Relaxed structures from a DFT study of these cases:
- an antiparallel bilayer of SnS2 in AbC AcB stacking; sites lettered from the bottom, anions in capitals
- an antiparallel bilayer of SnS2 midway between AbC AcB and AbC BaC stacking; sites lettered from the bottom, anions in capitals

They can include metastable forms, forms that only their symmetry keeps from distorting, and reference structures, such as a clean host or a free molecule. Many lattices were held, and may come from another functional.

A free-standing sheet (4 S and 2 Sn atoms), relaxed in r2SCAN+rVV10:
6
Lattice="3.1655 -1.8276 0 3.1655 1.8276 0 0 0 24" pbc="T T F"
S 0 0 7.532
Sn 2.11 0 9
S 4.221 0 10.468
S 0 0 13.532
Sn 4.221 0 15
S 2.11 0 16.467

A free-standing sheet (4 S and 2 Sn atoms), relaxed in r2SCAN+rVV10 with the layers' lateral shift held:
6
Lattice="3.1655 -1.8276 0 3.1655 1.8276 0 0 0 24" pbc="T T F"
S 6.329 0 7.464
Sn 2.109 0 8.931
S 4.224 0 10.399
S 1.058 0 13.601
Sn 5.275 0 15.069
S 3.163 0 16.536

A free-standing sheet (4 S and 2 Sn atoms), relaxed in rev-vdW-DF2:
6
Lattice="3.1836 -1.8381 0 3.1836 1.8381 0 0 0 24" pbc="T T F"
S 0 0 7.556
Sn 2.122 0 9.043
S 4.245 0 10.532
S 0 0 13.468
Sn 4.245 0 14.958
S 2.122 0 16.443

A free-standing sheet (4 S and 2 Sn atoms), relaxed in rev-vdW-DF2 with the layers' lateral shift held:
6
Lattice="3.1836 -1.8381 0 3.1836 1.8381 0 0 0 24" pbc="T T F"
S 6.363 0 7.483
Sn 2.121 0 8.97
S 4.25 0 10.459
S 1.066 0 13.541
Sn 5.305 0 15.03
S 3.18 0 16.517

A free-standing sheet (2 S and 1 Sn atoms), relaxed in LDA with the lattice free:
3
Lattice="3.1343 -1.8096 0 3.1343 1.8096 0 0 0 17" pbc="T T F"
S 0 0 7.03
Sn 2.09 0 8.5
S 4.179 0 9.97

A free-standing sheet (4 S and 2 Sn atoms), relaxed in LDA:
6
Lattice="3.1343 -1.8096 0 3.1343 1.8096 0 0 0 24" pbc="T T F"
S 0 0 7.667
Sn 2.09 0 9.139
S 4.179 0 10.614
S 0 0 13.386
Sn 4.179 0 14.862
S 2.09 0 16.332

A free-standing sheet (4 S and 2 Sn atoms), relaxed in LDA with the layers' lateral shift held:
6
Lattice="3.1343 -1.8096 0 3.1343 1.8096 0 0 0 24" pbc="T T F"
S 6.264 0 7.582
Sn 2.088 0 9.053
S 4.185 0 10.528
S 1.051 0 13.472
Sn 5.222 0 14.947
S 3.13 0 16.418
